Relaxed structures from a DFT study of CH3CH2CH2CH2 adsorbed on Si-terminated NbSi2(10-12)

They can include metastable forms and reference structures, such as a clean host or a free molecule. Learned potentials proposed many of the starting structures, and made any amorphous part.

A slab (C4H9Nb27Si60), relaxed in rev-vdW-DF2 with the first 45 atoms held:
100
Lattice="14.3393 0 0 -4.658 10.7008 0 0 0 25" pbc="T T F"
Si 10.837 1.617 6
Si 6.56 2.243 6.037
Si -0.275 5.184 6
Si 9.787 5.81 6.037
Si 2.952 8.751 6
Si -1.325 9.377 6.037
Si 13.782 0.504 6.487
Si 2.67 4.071 6.487
Si 5.897 7.638 6.487
Nb 8.364 0.541 6.881
Si 4.105 1.081 6.863
Nb 11.592 4.108 6.881
Si 7.332 4.648 6.863
Nb 0.479 7.674 6.881
Si 10.559 8.215 6.863
Nb 0.284 2.986 7.313
Nb 3.511 6.553 7.313
Nb 6.738 10.12 7.313
Nb 1.702 0.082 7.744
Nb 4.929 3.648 7.744
Nb 8.156 7.215 7.744
Si 9.119 3.031 7.763
Si -1.993 6.598 7.763
Si 1.234 10.165 7.763
Si 12.238 1.901 8.138
Si 1.126 5.468 8.138
Si 4.353 9.035 8.138
Si 6.803 2.023 8.588
Si 2.526 2.649 8.626
Si 10.03 5.59 8.588
Si 5.753 6.216 8.626
Si -1.082 9.157 8.588
Si 8.981 9.783 8.626
Si 9.748 0.911 9.076
Si -1.364 4.478 9.076
Si 1.863 8.045 9.076
Nb 4.331 0.947 9.47
Si 0.071 1.487 9.451
Nb 7.558 4.514 9.47
Si 3.298 5.054 9.451
Nb 10.785 8.081 9.47
Si 6.525 8.621 9.451
Nb 10.589 3.393 9.901
Nb -0.523 6.96 9.901
Nb 2.704 10.526 9.901
Nb 12.005 0.493 10.309
Si 5.102 3.45 10.319
Nb 0.898 4.057 10.303
Si 8.314 6.995 10.321
Nb 4.12 7.628 10.307
Si -2.807 10.555 10.312
Si 8.216 2.303 10.714
Si 11.449 5.869 10.708
Si 0.346 9.431 10.702
Si 12.838 3.068 11.181
Si 5.956 6.003 11.246
Si 1.717 6.633 11.167
Si 4.946 10.207 11.183
Si 2.714 2.438 11.319
Si 9.181 9.567 11.261
Si 8.944 4.896 11.707
Si -2.179 8.45 11.702
Si 5.681 1.336 11.778
Nb 0.313 1.381 12.038
Nb 3.541 4.972 12.014
Nb 6.764 8.524 12.032
Si 10.463 1.901 12.208
Si -0.653 5.465 12.21
Si 2.587 9.034 12.199
Nb 3.355 0.171 12.356
Nb 6.592 3.782 12.407
Nb 9.814 7.338 12.406
Si 12.254 0.228 12.947
Nb 7.962 0.885 12.871
Si 1.155 3.816 12.932
Nb 11.198 4.452 12.862
Nb 0.081 8.012 12.857
Si 4.387 7.355 12.952
Si 7.437 6.228 13.185
Si -3.665 9.777 13.204
Si 4.21 2.721 13.263
Si 12.799 2.584 13.576
Si 8.926 3.289 13.588
Si 1.748 6.213 13.567
Si -2.192 6.86 13.6
Si 4.912 9.719 13.578
Si 1.052 10.365 13.592
H 6.068 4.045 15.047
C 3.81 2.413 15.126
H 2.73 2.195 15.189
H 4.332 1.503 15.466
H 3.665 4.519 15.617
C 4.178 3.619 16.003
C 5.679 3.89 16.082
H 6.425 1.836 16.223
H 5.85 4.855 16.589
C 6.494 2.794 16.761
H 7.56 3.065 16.8
H 3.785 3.452 17.023
H 6.149 2.63 17.794

A slab (C4H9Nb27Si60), relaxed in rev-vdW-DF2 with the first 45 atoms held:
100
Lattice="14.3393 0 0 -4.658 10.7008 0 0 0 25" pbc="T T F"
Si 10.837 1.617 6
Si 6.56 2.243 6.037
Si -0.275 5.184 6
Si 9.787 5.81 6.037
Si 2.952 8.751 6
Si -1.325 9.377 6.037
Si 13.782 0.504 6.487
Si 2.67 4.071 6.487
Si 5.897 7.638 6.487
Nb 8.364 0.541 6.881
Si 4.105 1.081 6.863
Nb 11.592 4.108 6.881
Si 7.332 4.648 6.863
Nb 0.479 7.674 6.881
Si 10.559 8.215 6.863
Nb 0.284 2.986 7.313
Nb 3.511 6.553 7.313
Nb 6.738 10.12 7.313
Nb 1.702 0.082 7.744
Nb 4.929 3.648 7.744
Nb 8.156 7.215 7.744
Si 9.119 3.031 7.763
Si -1.993 6.598 7.763
Si 1.234 10.165 7.763
Si 12.238 1.901 8.138
Si 1.126 5.468 8.138
Si 4.353 9.035 8.138
Si 6.803 2.023 8.588
Si 2.526 2.649 8.626
Si 10.03 5.59 8.588
Si 5.753 6.216 8.626
Si -1.082 9.157 8.588
Si 8.981 9.783 8.626
Si 9.748 0.911 9.076
Si -1.364 4.478 9.076
Si 1.863 8.045 9.076
Nb 4.331 0.947 9.47
Si 0.071 1.487 9.451
Nb 7.558 4.514 9.47
Si 3.298 5.054 9.451
Nb 10.785 8.081 9.47
Si 6.525 8.621 9.451
Nb 10.589 3.393 9.901
Nb -0.523 6.96 9.901
Nb 2.704 10.526 9.901
Nb 12.004 0.491 10.311
Si 5.088 3.425 10.319
Nb 0.894 4.063 10.316
Si 8.308 6.989 10.319
Nb 4.119 7.626 10.307
Si -2.805 10.561 10.318
Si 8.217 2.305 10.712
Si 11.447 5.856 10.701
Si 0.333 9.445 10.716
Si 12.836 3.066 11.189
Si 1.723 6.63 11.156
Si 9.185 9.567 11.24
Si 4.951 10.197 11.178
Si 2.721 2.438 11.259
Si 5.954 5.998 11.255
Si 5.707 1.328 11.703
Si 8.93 4.893 11.709
Si -2.169 8.465 11.72
Nb 0.31 1.383 12.034
Nb 3.541 4.948 12.03
Nb 6.767 8.513 12.035
Si 10.456 1.886 12.213
Si -0.665 5.472 12.216
Si 2.56 9.031 12.191
Nb 3.347 0.211 12.398
Nb 6.579 3.77 12.406
Nb 9.795 7.348 12.406
Nb 11.184 4.426 12.844
Nb 7.957 0.87 12.859
Si 4.378 7.366 12.938
Nb 0.096 8.013 12.874
Si 12.275 0.202 12.953
Si 1.15 3.791 12.958
Si 4.209 2.637 13.201
Si 7.438 6.206 13.203
Si -3.723 9.794 13.212
Si 1.757 6.178 13.535
Si 12.758 2.546 13.579
Si 8.911 3.287 13.595
Si -2.269 6.795 13.584
Si 4.927 9.732 13.576
Si 1.025 10.45 13.606
H -0.362 8.101 14.961
C -1.316 7.495 15.106
H -0.469 5.541 15.552
H -1.981 8.25 15.56
C -0.965 6.368 16.093
H -1.901 5.945 16.499
H 0.852 7.284 16.809
C -0.064 6.836 17.236
H 0.841 4.897 17.637
H -0.572 7.642 17.795
C 0.312 5.696 18.179
H -0.583 5.249 18.639
H 0.969 6.044 18.989

A slab (C4H9Nb27Si60), relaxed in rev-vdW-DF2 with the first 45 atoms held:
100
Lattice="14.3393 0 0 -4.658 10.7008 0 0 0 25" pbc="T T F"
Si 10.837 1.617 6
Si 6.56 2.243 6.037
Si -0.275 5.184 6
Si 9.787 5.81 6.037
Si 2.952 8.751 6
Si -1.325 9.377 6.037
Si 13.782 0.504 6.487
Si 2.67 4.071 6.487
Si 5.897 7.638 6.487
Nb 8.364 0.541 6.881
Si 4.105 1.081 6.863
Nb 11.592 4.108 6.881
Si 7.332 4.648 6.863
Nb 0.479 7.674 6.881
Si 10.559 8.215 6.863
Nb 0.284 2.986 7.313
Nb 3.511 6.553 7.313
Nb 6.738 10.12 7.313
Nb 1.702 0.082 7.744
Nb 4.929 3.648 7.744
Nb 8.156 7.215 7.744
Si 9.119 3.031 7.763
Si -1.993 6.598 7.763
Si 1.234 10.165 7.763
Si 12.238 1.901 8.138
Si 1.126 5.468 8.138
Si 4.353 9.035 8.138
Si 6.803 2.023 8.588
Si 2.526 2.649 8.626
Si 10.03 5.59 8.588
Si 5.753 6.216 8.626
Si -1.082 9.157 8.588
Si 8.981 9.783 8.626
Si 9.748 0.911 9.076
Si -1.364 4.478 9.076
Si 1.863 8.045 9.076
Nb 4.331 0.947 9.47
Si 0.071 1.487 9.451
Nb 7.558 4.514 9.47
Si 3.298 5.054 9.451
Nb 10.785 8.081 9.47
Si 6.525 8.621 9.451
Nb 10.589 3.393 9.901
Nb -0.523 6.96 9.901
Nb 2.704 10.526 9.901
Nb 12.007 0.493 10.309
Si 5.099 3.438 10.316
Nb 0.898 4.057 10.295
Si 8.312 6.995 10.32
Nb 4.12 7.627 10.307
Si -2.8 10.56 10.33
Si 8.221 2.303 10.71
Si 11.448 5.87 10.708
Si 0.339 9.437 10.708
Si 12.831 3.072 11.183
Si 5.956 6 11.249
Si 1.719 6.632 11.171
Si 9.184 9.565 11.243
Si 4.954 10.208 11.18
Si 2.716 2.427 11.295
Si 8.938 4.903 11.709
Si -2.177 8.469 11.706
Si 5.679 1.332 11.771
Nb 0.297 1.387 12.03
Nb 3.529 4.963 12.027
Nb 6.767 8.519 12.034
Si 10.466 1.901 12.212
Si -0.663 5.47 12.208
Si 2.608 9.011 12.175
Nb 3.357 0.192 12.419
Nb 6.595 3.775 12.4
Nb 9.811 7.344 12.404
Si 12.266 0.23 12.948
Nb 7.968 0.883 12.865
Si 1.124 3.812 12.908
Nb 11.193 4.458 12.866
Nb 0.082 8.005 12.859
Si 4.403 7.353 12.951
Si 4.22 2.738 13.228
Si 7.417 6.205 13.21
Si -3.711 9.778 13.215
Si 12.798 2.595 13.581
Si 8.918 3.294 13.59
Si 1.723 6.186 13.574
Si -2.196 6.867 13.602
Si 4.925 9.727 13.576
Si 1.111 10.312 13.571
H 3.145 0.759 14.58
C 3.645 1.758 14.788
H 1.814 2.861 15.176
H 4.574 1.476 15.316
C 2.695 2.498 15.736
H 3.203 3.401 16.119
H 1.727 0.721 16.478
C 2.205 1.627 16.893
H 0.332 2.691 17.216
H 3.07 1.278 17.484
C 1.215 2.367 17.79
H 1.673 3.265 18.231
H 0.864 1.729 18.613

A slab (C4H9Nb27Si60), relaxed in rev-vdW-DF2 with the first 45 atoms held:
100
Lattice="14.3393 0 0 -4.658 10.7008 0 0 0 25" pbc="T T F"
Si 10.837 1.617 6
Si 6.56 2.243 6.037
Si -0.275 5.184 6
Si 9.787 5.81 6.037
Si 2.952 8.751 6
Si -1.325 9.377 6.037
Si 13.782 0.504 6.487
Si 2.67 4.071 6.487
Si 5.897 7.638 6.487
Nb 8.364 0.541 6.881
Si 4.105 1.081 6.863
Nb 11.592 4.108 6.881
Si 7.332 4.648 6.863
Nb 0.479 7.674 6.881
Si 10.559 8.215 6.863
Nb 0.284 2.986 7.313
Nb 3.511 6.553 7.313
Nb 6.738 10.12 7.313
Nb 1.702 0.082 7.744
Nb 4.929 3.648 7.744
Nb 8.156 7.215 7.744
Si 9.119 3.031 7.763
Si -1.993 6.598 7.763
Si 1.234 10.165 7.763
Si 12.238 1.901 8.138
Si 1.126 5.468 8.138
Si 4.353 9.035 8.138
Si 6.803 2.023 8.588
Si 2.526 2.649 8.626
Si 10.03 5.59 8.588
Si 5.753 6.216 8.626
Si -1.082 9.157 8.588
Si 8.981 9.783 8.626
Si 9.748 0.911 9.076
Si -1.364 4.478 9.076
Si 1.863 8.045 9.076
Nb 4.331 0.947 9.47
Si 0.071 1.487 9.451
Nb 7.558 4.514 9.47
Si 3.298 5.054 9.451
Nb 10.785 8.081 9.47
Si 6.525 8.621 9.451
Nb 10.589 3.393 9.901
Nb -0.523 6.96 9.901
Nb 2.704 10.526 9.901
Nb 12.004 0.491 10.311
Si 5.088 3.425 10.319
Nb 0.894 4.063 10.316
Si 8.308 6.989 10.319
Nb 4.119 7.626 10.307
Si -2.805 10.561 10.318
Si 8.217 2.305 10.712
Si 11.447 5.856 10.7
Si 0.332 9.445 10.716
Si 12.836 3.066 11.189
Si 1.723 6.63 11.156
Si 9.185 9.567 11.24
Si 4.951 10.197 11.178
Si 2.721 2.438 11.259
Si 5.954 5.997 11.255
Si 5.707 1.328 11.703
Si 8.93 4.893 11.709
Si -2.169 8.465 11.72
Nb 0.31 1.383 12.035
Nb 3.542 4.948 12.029
Nb 6.767 8.513 12.035
Si 10.456 1.886 12.212
Si -0.665 5.472 12.215
Si 2.56 9.031 12.191
Nb 3.347 0.21 12.399
Nb 6.579 3.77 12.406
Nb 9.795 7.347 12.406
Nb 11.183 4.425 12.844
Nb 7.957 0.87 12.859
Si 4.378 7.366 12.938
Nb 0.096 8.012 12.874
Si 12.275 0.201 12.953
Si 1.15 3.791 12.958
Si 4.209 2.637 13.201
Si 7.438 6.206 13.203
Si -3.722 9.794 13.212
Si 1.759 6.179 13.534
Si 12.758 2.546 13.579
Si 8.911 3.286 13.595
Si -2.269 6.793 13.583
Si 4.926 9.732 13.576
Si 1.025 10.449 13.606
H -0.359 8.092 14.963
C -1.311 7.482 15.108
H -0.465 5.522 15.524
H -1.975 8.231 15.572
C -0.952 6.344 16.079
H -1.884 5.919 16.491
H 0.875 7.248 16.784
C -0.036 6.796 17.217
H 0.88 4.854 17.578
H -0.536 7.593 17.794
C 0.351 5.641 18.138
H -0.538 5.183 18.596
H 1.012 5.978 18.949

A slab (C4H9Nb27Si60), relaxed in rev-vdW-DF2 with the first 45 atoms held:
100
Lattice="14.3393 0 0 -4.658 10.7008 0 0 0 25" pbc="T T F"
Si 10.837 1.617 6
Si 6.56 2.243 6.037
Si -0.275 5.184 6
Si 9.787 5.81 6.037
Si 2.952 8.751 6
Si -1.325 9.377 6.037
Si 13.782 0.504 6.487
Si 2.67 4.071 6.487
Si 5.897 7.638 6.487
Nb 8.364 0.541 6.881
Si 4.105 1.081 6.863
Nb 11.592 4.108 6.881
Si 7.332 4.648 6.863
Nb 0.479 7.674 6.881
Si 10.559 8.215 6.863
Nb 0.284 2.986 7.313
Nb 3.511 6.553 7.313
Nb 6.738 10.12 7.313
Nb 1.702 0.082 7.744
Nb 4.929 3.648 7.744
Nb 8.156 7.215 7.744
Si 9.119 3.031 7.763
Si -1.993 6.598 7.763
Si 1.234 10.165 7.763
Si 12.238 1.901 8.138
Si 1.126 5.468 8.138
Si 4.353 9.035 8.138
Si 6.803 2.023 8.588
Si 2.526 2.649 8.626
Si 10.03 5.59 8.588
Si 5.753 6.216 8.626
Si -1.082 9.157 8.588
Si 8.981 9.783 8.626
Si 9.748 0.911 9.076
Si -1.364 4.478 9.076
Si 1.863 8.045 9.076
Nb 4.331 0.947 9.47
Si 0.071 1.487 9.451
Nb 7.558 4.514 9.47
Si 3.298 5.054 9.451
Nb 10.785 8.081 9.47
Si 6.525 8.621 9.451
Nb 10.589 3.393 9.901
Nb -0.523 6.96 9.901
Nb 2.704 10.526 9.901
Nb 12.005 0.492 10.309
Si 5.102 3.45 10.319
Nb 0.898 4.057 10.303
Si 8.314 6.995 10.321
Nb 4.12 7.627 10.307
Si -2.807 10.555 10.312
Si 8.216 2.303 10.714
Si 11.449 5.869 10.708
Si 0.346 9.431 10.702
Si 12.838 3.067 11.18
Si 5.956 6.003 11.246
Si 1.717 6.633 11.167
Si 4.946 10.207 11.183
Si 2.714 2.438 11.319
Si 9.181 9.567 11.261
Si 8.944 4.896 11.708
Si -2.179 8.45 11.702
Si 5.681 1.336 11.778
Nb 0.313 1.381 12.038
Nb 3.541 4.972 12.014
Nb 6.764 8.524 12.032
Si 10.463 1.9 12.207
Si -0.653 5.465 12.209
Si 2.587 9.034 12.199
Nb 3.355 0.171 12.355
Nb 6.592 3.782 12.409
Nb 9.814 7.338 12.406
Si 12.254 0.228 12.948
Nb 7.963 0.884 12.871
Si 1.155 3.816 12.931
Nb 11.199 4.452 12.862
Nb 0.081 8.012 12.857
Si 4.387 7.354 12.952
Si 7.436 6.228 13.185
Si -3.664 9.777 13.204
Si 4.209 2.72 13.263
Si 12.799 2.583 13.576
Si 8.928 3.287 13.587
Si 1.747 6.213 13.567
Si -2.192 6.859 13.6
Si 4.911 9.717 13.578
Si 1.052 10.364 13.592
H 6.107 4.003 15.035
C 3.812 2.421 15.127
H 2.726 2.233 15.193
H 4.309 1.497 15.466
H 3.722 4.529 15.62
C 4.215 3.617 16.002
C 5.722 3.852 16.073
H 6.424 1.781 16.196
H 5.92 4.81 16.581
C 6.517 2.734 16.739
H 7.589 2.981 16.774
H 3.825 3.459 17.025
H 6.174 2.571 17.773
